Relaxed crystal structures

MgTh2O4Se (P4/mmm), relaxed in r2SCAN:
{"group": "P4/mmm", "cell": {"a": 3.913, "c": 8.784}, "sites": [["Mg", "1a", 0, 0, 0], ["Th", "2h", 0.5, 0.5, 0.2677], ["Se", "1b", 0, 0, 0.5], ["O", "4i", 0, 0.5, 0.1496]]}

Tl2MgSiO4 (Pc), relaxed in r2SCAN:
{"group": "Pn", "cell": {"a": 5.399, "b": 5.768, "c": 7.925, "beta": 90.67}, "sites": [["Mg", "2a", 0, 0.2355, 0], ["Si", "2a", -0.0018, 0.7348, 0.2493], ["Tl", "2a", 1.0098, 0.203, 0.4965], ["Tl", "2a", 1.01, 0.6941, 0.7471], ["O", "2a", 0.9229, 0.499, 0.1456], ["O", "2a", 0.9292, 0.9591, 0.1309], ["O", "2a", 0.2949, 0.736, 0.296], ["O", "2a", 0.842, 0.7474, 0.4257]]}

MgIn2SiO4 (Cm), relaxed in r2SCAN:
{"group": "Cm", "cell": {"a": 9.464, "b": 5.681, "c": 5.022, "beta": 120.29}, "sites": [["Mg", "2a", 0, 0, 0], ["In", "2a", 0.2726, 0, 0.7102], ["In", "2a", 0.5138, 0, 0.4842], ["Si", "2a", 0.7514, 0, 0.2553], ["O", "2a", 0.7773, 0, 0.9581], ["O", "2a", 0.9301, 0, 0.5653], ["O", "4b", 0.14, 0.2717, 0.2542]]}

MgAu2HfO4 (P2/m), relaxed in r2SCAN:
{"group": "P2/m", "cell": {"a": 5.481, "b": 3.227, "c": 6.4, "beta": 106.6}, "sites": [["Au", "1a", 0, 0, 0], ["Au", "1e", 0.5, 0.5, 0], ["Hf", "1f", 0, 0.5, 0.5], ["Mg", "1g", 0.5, 0, 0.5], ["O", "2m", 0.1068, 0, 0.3348], ["O", "2n", 0.6164, 0.5, 0.3359]]}

Ag2MgHfO4 (P2/m), relaxed in r2SCAN:
{"group": "P2/m", "cell": {"a": 5.434, "b": 3.199, "c": 6.492, "beta": 106.22}, "sites": [["Ag", "1a", 0, 0, 0], ["Ag", "1e", 0.5, 0.5, 0], ["Hf", "1f", 0, 0.5, 0.5], ["Mg", "1g", 0.5, 0, 0.5], ["O", "2m", 0.1061, 0, 0.3339], ["O", "2n", 0.6162, 0.5, 0.3345]]}

MgAu2HfO4 (C2/c), relaxed in r2SCAN:
{"group": "C2/c", "cell": {"a": 12.828, "b": 6.39, "c": 5.522, "beta": 106.93}, "sites": [["Au", "8f", 0.249, 0.123, 0.2472], ["Mg", "4e", 0, 0.8784, 0.25], ["Hf", "4e", 0, 0.361, 0.25], ["O", "8f", 0.0824, 0.1261, 0.1372], ["O", "8f", 0.0824, 0.38, 0.6386]]}

MgAu2HfO4 (P2/c), relaxed in r2SCAN:
{"group": "P2/c", "cell": {"a": 6.41, "b": 6.385, "c": 5.524, "beta": 106.82}, "sites": [["Au", "2f", 0.5, 0.124, 0.25], ["Au", "2f", 0.5, 0.6235, 0.25], ["Mg", "2e", 0, 0.8786, 0.25], ["Hf", "2e", 0, 0.3596, 0.25], ["O", "4g", 0.1658, 0.1255, 0.1381], ["O", "4g", 0.1637, 0.379, 0.638]]}

MgAu2HfO4 (Pbcm), relaxed in r2SCAN:
{"group": "Pbcm", "cell": {"a": 6.385, "b": 5.523, "c": 12.271}, "sites": [["Au", "4d", 0.124, 0.0806, 0.25], ["Au", "4d", 0.3765, 0.5846, 0.25], ["Mg", "4c", 0.8786, 0.25, 0], ["Hf", "4c", 0.3596, 0.25, 0], ["O", "8e", 0.1256, 0.082, 0.0829], ["O", "8e", 0.379, 0.5833, 0.0819]]}

MgAu2HfO4 (Pbcn), relaxed in r2SCAN:
{"group": "Pbcn", "cell": {"a": 12.268, "b": 6.389, "c": 5.525}, "sites": [["Au", "8d", 0.2491, 0.1231, 0.0818], ["Mg", "4c", 0, 0.8784, 0.25], ["Hf", "4c", 0, 0.3611, 0.25], ["O", "8d", 0.0824, 0.1259, 0.0819], ["O", "8d", 0.0823, 0.3799, 0.5826]]}
